Relaxed structures from a DFT study of the gas-phase oxidative addition CoCp(CO) + HI → CoHCpI(CO)

They can include metastable forms and fragments. Learned potentials proposed many of the starting structures.

A free molecule (6 C, 1 Co, 6 H, 1 I and 1 O atoms, singlet), relaxed in ωB97X-D3(BJ):
15
pbc="F F F"
Co 0.161 -0.637 -0.364
C -0.775 0.402 1.214
H -1.459 -0.04 1.937
C -1.136 0.918 -0.083
H -2.144 0.971 -0.493
C 0.051 1.4 -0.713
H 0.114 1.851 -1.701
C 1.143 1.102 0.143
H 2.195 1.279 -0.072
C 0.622 0.505 1.345
H 1.221 0.135 2.175
C -0.891 -2.032 -0.604
O -1.567 -2.925 -0.794
H 0.34 -0.764 -1.788
I 2.125 -2.165 -0.201
